Relaxed structures from a DFT study of Hf on Mo's site at the ⟨100⟩ edge dislocation in Mo (Im-3m)

They can include metastable forms and reference structures, such as a clean host or a free molecule. Learned potentials proposed many of the starting structures, and made any amorphous part.

The defect in the dipole's cell (HfMo587), relaxed in PBEsol with the first 384 atoms held:
588
Lattice="33.1361 0 0 0.0801 30.9729 2.2131 0 0 8.8525" pbc="T T T"
Mo 2.434 0.115 2.214
Mo 15.677 0.063 2.215
Mo 5.752 0.269 2.214
Mo 12.323 0.321 2.215
Mo 9.05 0.395 2.215
Mo 30.522 2.029 2.214
Mo 17.471 2.063 2.214
Mo 0.67 2.172 2.214
Mo 3.99 2.324 2.214
Mo 14.122 2.3 2.215
Mo 7.349 2.524 2.214
Mo 10.694 2.629 2.215
Mo 22.416 4.029 2.215
Mo 25.617 4.036 2.215
Mo 19.206 4.133 2.215
Mo 28.83 4.128 2.214
Mo 15.973 4.303 2.215
Mo 32.056 4.253 2.214
Mo 2.166 4.386 2.214
Mo 5.458 4.538 2.214
Mo 12.685 4.525 2.216
Mo 8.857 4.796 2.215
Mo 24.039 6.228 2.215
Mo 20.884 6.273 2.215
Mo 27.196 6.273 2.215
Mo 17.724 6.394 2.215
Mo 30.359 6.372 2.214
Mo 0.39 6.494 2.215
Mo 3.573 6.622 2.215
Mo 11.289 6.626 2.218
Mo 14.548 6.554 2.215
Mo 6.757 6.777 2.215
Mo 19.416 8.543 2.215
Mo 22.511 8.459 2.215
Mo 25.614 8.457 2.215
Mo 28.721 8.528 2.214
Mo 31.82 8.642 2.214
Mo 16.344 8.687 2.215
Mo 1.76 8.773 2.214
Mo 13.34 8.846 2.216
Mo 4.787 8.926 2.214
Mo 7.712 9.121 2.216
Mo 10.466 9.086 2.216
Mo 21.018 10.728 2.215
Mo 24.078 10.677 2.214
Mo 27.144 10.715 2.214
Mo 30.202 10.817 2.214
Mo 17.98 10.856 2.215
Mo 0.104 10.951 2.214
Mo 14.979 11.032 2.215
Mo 3.113 11.105 2.214
Mo 12.019 11.245 2.215
Mo 6.087 11.284 2.215
Mo 9.059 11.44 2.216
Mo 22.566 12.93 2.214
Mo 25.606 12.921 2.214
Mo 19.54 13.039 2.215
Mo 28.644 13.005 2.214
Mo 31.664 13.139 2.214
Mo 16.539 13.212 2.215
Mo 1.531 13.295 2.214
Mo 13.554 13.409 2.215
Mo 4.524 13.46 2.214
Mo 7.526 13.598 2.215
Mo 10.556 13.59 2.215
Mo 33.128 15.487 2.214
Mo 2.993 15.645 2.214
Mo 15.066 15.583 2.214
Mo 6.005 15.781 2.215
Mo 9.036 15.83 2.215
Mo 12.066 15.757 2.214
Mo 1.456 17.835 2.215
Mo 13.58 17.935 2.214
Mo 4.477 17.969 2.215
Mo 10.555 18.044 2.214
Mo 7.514 18.054 2.215
Mo 2.918 20.157 2.215
Mo 12.102 20.246 2.214
Mo 5.977 20.26 2.215
Mo 9.043 20.297 2.214
Mo 4.4 22.446 2.214
Mo 7.506 22.517 2.214
Mo 10.61 22.515 2.213
Mo 2.761 24.602 2.214
Mo 5.925 24.702 2.214
Mo 9.081 24.747 2.214
Mo 12.236 24.702 2.214
Mo 4.29 26.847 2.214
Mo 7.504 26.938 2.214
Mo 10.705 26.945 2.214
Mo 2.599 28.945 2.214
Mo 5.874 29.08 2.214
Mo 12.366 29.101 2.214
Mo 9.124 29.161 2.214
Mo 0.778 0.038 4.427
Mo 4.091 0.192 4.427
Mo 13.983 0.196 4.428
Mo 7.407 0.346 4.428
Mo 10.68 0.395 4.428
Mo 32.161 2.1 4.427
Mo 2.322 2.247 4.427
Mo 15.801 2.174 4.428
Mo 5.661 2.414 4.427
Mo 12.339 2.514 4.428
Mo 9 2.595 4.428
Mo 24.013 4.018 4.428
Mo 20.811 4.069 4.428
Mo 27.222 4.077 4.428
Mo 17.583 4.215 4.428
Mo 30.44 4.188 4.428
Mo 0.538 4.319 4.428
Mo 14.342 4.405 4.428
Mo 3.791 4.456 4.427
Mo 7.144 4.661 4.428
Mo 10.455 4.899 4.429
Mo 22.459 6.238 4.428
Mo 25.615 6.241 4.428
Mo 19.301 6.326 4.428
Mo 28.774 6.317 4.427
Mo 31.938 6.432 4.428
Mo 16.128 6.475 4.428
Mo 1.97 6.557 4.427
Mo 12.932 6.615 4.43
Mo 5.148 6.69 4.428
Mo 8.415 6.878 4.427
Mo 24.06 8.447 4.428
Mo 20.96 8.493 4.428
Mo 27.167 8.486 4.428
Mo 17.872 8.609 4.428
Mo 30.271 8.582 4.427
Mo 0.225 8.705 4.427
Mo 3.281 8.844 4.428
Mo 14.824 8.769 4.429
Mo 11.86 8.926 4.429
Mo 6.259 9.002 4.428
Mo 9.098 9.301 4.43
Mo 22.546 10.692 4.428
Mo 25.611 10.685 4.427
Mo 19.496 10.786 4.428
Mo 28.675 10.76 4.427
Mo 16.474 10.94 4.428
Mo 31.725 10.88 4.427
Mo 1.613 11.026 4.427
Mo 13.495 11.123 4.428
Mo 4.602 11.191 4.428
Mo 7.555 11.398 4.428
Mo 10.557 11.389 4.429
Mo 24.086 12.912 4.427
Mo 21.05 12.973 4.428
Mo 27.127 12.953 4.427
Mo 18.036 13.118 4.428
Mo 30.156 13.068 4.427
Mo 0.031 13.216 4.427
Mo 15.046 13.31 4.428
Mo 3.028 13.378 4.427
Mo 6.022 13.54 4.428
Mo 12.062 13.508 4.428
Mo 9.043 13.622 4.428
Mo 31.628 15.407 4.428
Mo 16.56 15.487 4.427
Mo 1.492 15.567 4.427
Mo 4.498 15.715 4.428
Mo 13.567 15.676 4.427
Mo 7.518 15.821 4.428
Mo 10.553 15.811 4.428
Mo 33.089 17.759 4.428
Mo 2.965 17.906 4.428
Mo 15.084 17.856 4.427
Mo 5.994 18.022 4.428
Mo 12.071 18.002 4.427
Mo 9.035 18.062 4.428
Mo 1.396 20.094 4.428
Mo 4.446 20.214 4.428
Mo 13.624 20.189 4.427
Mo 7.51 20.289 4.427
Mo 10.575 20.283 4.427
Mo 2.85 22.392 4.428
Mo 5.954 22.488 4.427
Mo 9.06 22.527 4.427
Mo 12.161 22.481 4.427
Mo 4.346 24.657 4.427
Mo 7.506 24.734 4.427
Mo 10.661 24.736 4.427
Mo 2.68 26.786 4.427
Mo 5.898 26.898 4.427
Mo 12.31 26.905 4.427
Mo 9.107 26.956 4.427
Mo 0.96 28.874 4.427
Mo 4.24 29.016 4.427
Mo 14.005 29.014 4.428
Mo 7.503 29.132 4.427
Mo 10.745 29.151 4.428
Mo 2.434 0.115 6.641
Mo 15.677 0.063 6.641
Mo 5.753 0.269 6.64
Mo 12.323 0.321 6.641
Mo 9.05 0.395 6.641
Mo 30.522 2.029 6.641
Mo 17.471 2.063 6.641
Mo 0.67 2.172 6.641
Mo 3.99 2.324 6.64
Mo 14.122 2.3 6.641
Mo 7.349 2.524 6.641
Mo 10.694 2.629 6.641
Mo 22.416 4.029 6.641
Mo 25.617 4.036 6.641
Mo 19.206 4.133 6.641
Mo 28.83 4.128 6.641
Mo 15.973 4.303 6.641
Mo 32.056 4.253 6.641
Mo 2.166 4.386 6.641
Mo 5.458 4.538 6.64
Mo 12.685 4.525 6.642
Mo 8.857 4.797 6.641
Mo 24.039 6.228 6.641
Mo 20.884 6.273 6.641
Mo 27.196 6.273 6.641
Mo 17.724 6.394 6.641
Mo 30.359 6.372 6.64
Mo 0.39 6.494 6.641
Mo 3.573 6.622 6.641
Mo 11.289 6.626 6.643
Mo 14.548 6.554 6.642
Mo 6.757 6.777 6.641
Mo 19.416 8.543 6.641
Mo 22.511 8.459 6.641
Mo 25.614 8.457 6.641
Mo 28.721 8.528 6.641
Mo 31.82 8.642 6.64
Mo 16.344 8.687 6.642
Mo 1.76 8.773 6.64
Mo 13.34 8.846 6.643
Mo 4.787 8.926 6.641
Mo 7.712 9.121 6.642
Mo 10.466 9.086 6.643
Mo 21.018 10.728 6.641
Mo 24.078 10.677 6.641
Mo 27.144 10.715 6.64
Mo 30.202 10.817 6.64
Mo 17.98 10.856 6.641
Mo 0.104 10.951 6.64
Mo 14.979 11.032 6.641
Mo 3.113 11.105 6.64
Mo 12.019 11.245 6.641
Mo 6.087 11.284 6.641
Mo 9.059 11.44 6.642
Mo 22.566 12.93 6.641
Mo 25.606 12.921 6.64
Mo 19.54 13.039 6.641
Mo 28.644 13.005 6.64
Mo 31.664 13.139 6.64
Mo 16.539 13.212 6.641
Mo 1.531 13.295 6.64
Mo 13.554 13.409 6.641
Mo 4.524 13.46 6.64
Mo 7.526 13.598 6.641
Mo 10.556 13.59 6.641
Mo 33.128 15.487 6.64
Mo 2.993 15.645 6.641
Mo 15.066 15.583 6.64
Mo 6.005 15.781 6.641
Mo 9.036 15.83 6.641
Mo 12.066 15.757 6.641
Mo 1.456 17.835 6.641
Mo 13.58 17.935 6.64
Mo 4.477 17.969 6.641
Mo 10.555 18.044 6.64
Mo 7.514 18.054 6.641
Mo 2.918 20.157 6.641
Mo 12.102 20.246 6.64
Mo 5.977 20.26 6.641
Mo 9.043 20.297 6.64
Mo 4.4 22.446 6.641
Mo 7.506 22.517 6.64
Mo 10.61 22.515 6.64
Mo 2.761 24.602 6.641
Mo 5.925 24.702 6.64
Mo 9.081 24.747 6.64
Mo 12.236 24.702 6.64
Mo 4.29 26.847 6.64
Mo 7.504 26.938 6.64
Mo 10.705 26.945 6.64
Mo 2.599 28.945 6.64
Mo 5.874 29.08 6.64
Mo 12.366 29.101 6.641
Mo 9.124 29.161 6.64
Mo 0.778 0.038 8.854
Mo 4.091 0.192 8.854
Mo 13.983 0.196 8.854
Mo 7.407 0.346 8.854
Mo 10.68 0.395 8.855
Mo 32.161 2.1 8.854
Mo 2.322 2.247 8.854
Mo 15.801 2.174 8.855
Mo 5.661 2.414 8.854
Mo 12.339 2.514 8.855
Mo 9 2.595 8.855
Mo 24.013 4.018 8.855
Mo 20.811 4.069 8.854
Mo 27.222 4.077 8.854
Mo 17.583 4.215 8.854
Mo 30.44 4.188 8.854
Mo 0.538 4.319 8.854
Mo 14.341 4.405 8.855
Mo 3.791 4.456 8.854
Mo 7.144 4.661 8.855
Mo 10.456 4.897 8.856
Mo 22.459 6.238 8.855
Mo 25.615 6.241 8.855
Mo 19.301 6.326 8.855
Mo 28.774 6.317 8.854
Mo 31.938 6.432 8.855
Mo 16.128 6.475 8.855
Mo 1.97 6.557 8.854
Mo 12.932 6.615 8.857
Mo 5.148 6.69 8.855
Mo 8.415 6.878 8.854
Mo 24.06 8.447 8.855
Mo 20.96 8.493 8.855
Mo 27.167 8.486 8.854
Mo 17.872 8.609 8.855
Mo 30.271 8.582 8.854
Mo 0.225 8.705 8.854
Mo 3.281 8.844 8.854
Mo 14.824 8.769 8.856
Mo 11.86 8.926 8.856
Mo 6.259 9.002 8.855
Mo 9.098 9.301 8.856
Mo 22.546 10.692 8.854
Mo 25.611 10.685 8.854
Mo 19.496 10.786 8.855
Mo 28.675 10.76 8.854
Mo 16.474 10.94 8.855
Mo 31.725 10.88 8.854
Mo 1.613 11.026 8.854
Mo 13.495 11.123 8.855
Mo 4.602 11.192 8.854
Mo 7.555 11.398 8.854
Mo 10.557 11.389 8.855
Mo 24.086 12.912 8.854
Mo 21.05 12.973 8.854
Mo 27.127 12.953 8.854
Mo 18.036 13.118 8.855
Mo 30.156 13.068 8.854
Mo 0.031 13.216 8.854
Mo 15.046 13.31 8.855
Mo 3.028 13.378 8.854
Mo 6.022 13.54 8.855
Mo 12.062 13.508 8.855
Mo 9.043 13.622 8.855
Mo 31.628 15.407 8.854
Mo 16.56 15.487 8.854
Mo 1.492 15.567 8.854
Mo 4.498 15.715 8.855
Mo 13.567 15.676 8.854
Mo 7.518 15.821 8.855
Mo 10.553 15.811 8.854
Mo 33.089 17.759 8.855
Mo 2.965 17.906 8.854
Mo 15.084 17.856 8.854
Mo 5.994 18.022 8.855
Mo 12.071 18.002 8.854
Mo 9.035 18.062 8.854
Mo 1.396 20.094 8.855
Mo 4.446 20.214 8.854
Mo 13.624 20.189 8.854
Mo 7.51 20.289 8.854
Mo 10.575 20.283 8.854
Mo 2.85 22.392 8.854
Mo 5.954 22.488 8.854
Mo 9.06 22.527 8.854
Mo 12.161 22.481 8.854
Mo 4.346 24.657 8.854
Mo 7.506 24.734 8.854
Mo 10.661 24.736 8.853
Mo 2.68 26.786 8.854
Mo 5.898 26.898 8.854
Mo 12.31 26.905 8.854
Mo 9.107 26.956 8.854
Mo 0.96 28.874 8.854
Mo 4.24 29.016 8.854
Mo 14.005 29.014 8.854
Mo 7.503 29.132 8.854
Mo 10.745 29.151 8.854
Mo 24.001 1.825 2.215
Mo 20.752 1.887 2.214
Mo 27.25 1.892 2.215
Mo 24.085 15.136 2.214
Mo 21.053 15.21 2.216
Mo 27.12 15.186 2.215
Mo 30.13 15.328 2.214
Mo 18.053 15.389 2.214
Mo 22.563 17.37 2.215
Mo 25.599 17.358 2.219
Mo 28.601 17.511 2.215
Mo 19.565 17.561 2.216
Mo 31.591 17.68 2.215
Mo 16.581 17.764 2.214
Mo 24.071 19.502 2.235
Mo 21.109 19.72 2.212
Mo 27.039 19.682 2.218
Mo 18.146 19.94 2.214
Mo 30.009 19.869 2.216
Mo 33.016 20.025 2.214
Mo 15.142 20.119 2.213
Mo 22.682 21.882 2.194
Mo 25.425 21.857 2.221
Mo 19.799 22.118 2.207
Mo 28.333 22.054 2.212
Mo 31.356 22.204 2.214
Mo 1.299 22.334 2.214
Mo 16.785 22.288 2.211
Mo 13.709 22.432 2.213
Mo 26.35 24.206 2.231
Mo 18.585 24.42 2.21
Mo 29.543 24.353 2.209
Mo 32.727 24.482 2.215
Mo 15.404 24.581 2.212
Mo 24.175 26.211 2.214
Mo 27.637 26.429 2.216
Mo 20.477 26.453 2.231
Mo 30.943 26.587 2.213
Mo 1.059 26.721 2.214
Mo 17.17 26.67 2.214
Mo 13.922 26.841 2.213
Mo 22.416 28.412 2.246
Mo 25.75 28.453 2.219
Mo 29.115 28.643 2.215
Mo 19.013 28.681 2.213
Mo 32.445 28.8 2.214
Mo 15.656 28.909 2.214
Mo 24.074 30.604 2.214
Mo 20.791 30.683 2.216
Mo 27.362 30.696 2.21
Mo 17.44 30.913 2.214
Mo 30.681 30.856 2.214
Mo 21.808 24.289 2.277
Mo 22.377 1.839 4.429
Mo 25.623 1.846 4.429
Mo 19.111 1.971 4.425
Mo 28.883 1.957 4.427
Mo 25.605 15.146 4.427
Mo 22.566 15.158 4.427
Mo 19.552 15.296 4.427
Mo 28.626 15.257 4.427
Mo 24.081 17.335 4.427
Mo 27.103 17.427 4.427
Mo 21.059 17.459 4.427
Mo 30.096 17.594 4.428
Mo 18.074 17.662 4.427
Mo 22.567 19.571 4.426
Mo 25.572 19.57 4.427
Mo 19.628 19.844 4.426
Mo 28.524 19.782 4.428
Mo 16.648 20.035 4.427
Mo 31.509 19.951 4.428
Mo 24.023 21.666 4.425
Mo 21.268 22.02 4.425
Mo 26.858 21.963 4.427
Mo 29.833 22.133 4.428
Mo 18.301 22.2 4.425
Mo 32.891 22.271 4.428
Mo 15.252 22.366 4.427
Mo 24.652 24.108 4.429
Mo 20.176 24.339 4.425
Mo 27.938 24.284 4.427
Mo 31.129 24.418 4.428
Mo 1.175 24.543 4.427
Mo 16.998 24.498 4.427
Mo 13.823 24.649 4.427
Mo 22.594 26.132 4.426
Mo 25.927 26.322 4.428
Mo 29.304 26.513 4.428
Mo 18.804 26.571 4.427
Mo 32.575 26.655 4.428
Mo 15.542 26.759 4.427
Mo 24.1 28.411 4.427
Mo 20.759 28.504 4.427
Mo 27.442 28.555 4.428
Mo 30.788 28.723 4.428
Mo 17.325 28.8 4.427
Mo 22.436 30.622 4.427
Mo 25.717 30.636 4.427
Mo 19.127 30.792 4.427
Mo 29.026 30.777 4.428
Mo 32.34 30.933 4.427
Mo 24.002 1.825 6.641
Mo 20.752 1.888 6.641
Mo 27.25 1.894 6.641
Mo 24.085 15.136 6.64
Mo 21.053 15.211 6.639
Mo 27.12 15.186 6.639
Mo 30.13 15.328 6.641
Mo 18.053 15.389 6.642
Mo 22.563 17.369 6.638
Mo 25.599 17.358 6.636
Mo 28.601 17.511 6.641
Mo 19.565 17.562 6.637
Mo 31.591 17.68 6.641
Mo 16.581 17.764 6.64
Mo 24.071 19.501 6.617
Mo 21.109 19.72 6.641
Mo 27.039 19.682 6.636
Mo 18.145 19.94 6.639
Mo 30.009 19.869 6.641
Mo 33.016 20.025 6.642
Mo 15.142 20.12 6.641
Mo 25.424 21.856 6.632
Mo 19.799 22.118 6.642
Mo 28.332 22.054 6.644
Mo 31.356 22.204 6.642
Mo 1.299 22.334 6.641
Mo 16.785 22.288 6.641
Mo 13.709 22.432 6.641
Mo 26.35 24.205 6.626
Mo 21.808 24.289 6.57
Mo 18.585 24.42 6.643
Mo 29.543 24.353 6.647
Mo 32.727 24.482 6.64
Mo 15.404 24.581 6.641
Mo 24.176 26.213 6.641
Mo 27.637 26.429 6.64
Mo 20.476 26.453 6.622
Mo 30.943 26.587 6.642
Mo 1.059 26.721 6.64
Mo 17.17 26.67 6.64
Mo 13.922 26.84 6.641
Mo 22.416 28.412 6.607
Mo 25.751 28.454 6.637
Mo 29.115 28.643 6.642
Mo 19.013 28.682 6.64
Mo 32.445 28.8 6.642
Mo 15.656 28.909 6.641
Mo 24.074 30.604 6.641
Mo 20.791 30.683 6.638
Mo 27.362 30.696 6.646
Mo 17.44 30.913 6.641
Mo 30.681 30.856 6.641
Mo 22.681 21.882 6.656
Mo 22.377 1.839 8.852
Mo 25.623 1.846 8.853
Mo 19.111 1.971 8.856
Mo 28.883 1.957 8.855
Mo 25.605 15.143 8.853
Mo 22.566 15.153 8.853
Mo 19.552 15.295 8.854
Mo 28.625 15.255 8.853
Mo 24.079 17.328 8.853
Mo 21.054 17.448 8.853
Mo 27.108 17.417 8.853
Mo 30.096 17.595 8.854
Mo 18.073 17.662 8.853
Mo 22.559 19.54 8.852
Mo 25.591 19.516 8.854
Mo 19.634 19.848 8.852
Mo 28.518 19.789 8.854
Mo 16.65 20.036 8.853
Mo 31.507 19.95 8.854
Mo 24.085 21.484 8.852
Mo 21.306 22.037 8.851
Mo 26.844 21.987 8.854
Mo 29.832 22.126 8.854
Mo 18.316 22.203 8.852
Mo 32.891 22.271 8.854
Mo 15.256 22.367 8.853
Hf 24.021 24.083 8.851
Mo 20.238 24.345 8.851
Mo 27.938 24.292 8.854
Mo 31.131 24.417 8.854
Mo 1.175 24.543 8.853
Mo 17.017 24.503 8.853
Mo 13.828 24.648 8.853
Mo 22.273 26.329 8.851
Mo 25.91 26.302 8.854
Mo 29.307 26.515 8.854
Mo 18.826 26.568 8.853
Mo 32.574 26.654 8.854
Mo 15.549 26.759 8.853
Mo 24.078 28.407 8.854
Mo 20.742 28.529 8.853
Mo 27.415 28.532 8.854
Mo 30.782 28.724 8.854
Mo 17.335 28.797 8.854
Mo 22.44 30.61 8.854
Mo 25.712 30.628 8.854
Mo 19.123 30.799 8.854
Mo 29.022 30.778 8.854
Mo 32.34 30.934 8.854
